Relaxed surfaces of IrW (Pmma)

Miller indices refer to the conventional cell with roughly a = 4.5 Å, b = 2.8 Å, c = 4.8 Å. A slab's termination, or an adsorbate's site, needn't be the most stable one. Unless it was free, the lattice is the bulk crystal's, which may come from another functional.

A (100) slab with NH3 added as an adsorbate (H3Ir16NW16), relaxed in r2SCAN with the first 16 atoms held:
36
Lattice="5.5319 4.8266 0 -5.5319 4.8266 0 0 0 21.4247" pbc="T T F"
W 0 1.596 6.238
Ir -4.149 3.973 6.157
Ir -1.383 3.973 6.157
Ir 1.383 3.973 6.157
Ir 4.149 3.973 6.157
W -2.766 6.423 6.238
W 0 6.423 6.238
W 2.766 6.423 6.238
W -2.766 3.241 8.277
W 0 3.241 8.277
W 2.766 3.241 8.277
W 0 8.068 8.277
Ir -4.149 5.692 8.358
Ir -1.383 5.692 8.358
Ir 1.383 5.692 8.358
Ir 4.149 5.692 8.358
Ir 1.383 3.963 10.549
W 0.013 1.579 10.648
Ir -4.149 3.977 10.567
Ir -1.384 3.961 10.559
Ir 4.15 3.961 10.559
W -2.779 6.405 10.648
W 0.005 6.412 10.642
W 2.761 6.412 10.642
W -2.754 3.207 12.683
W -0.02 3.247 12.661
W 2.786 3.247 12.661
W -0.012 8.033 12.683
Ir -4.149 5.617 12.849
Ir -1.368 5.692 12.77
Ir 1.383 5.683 12.78
Ir 4.134 5.692 12.77
N -4.149 5.703 15.057
H 1.383 1.831 15.396
H -4.978 5.236 15.41
H -3.32 5.236 15.41
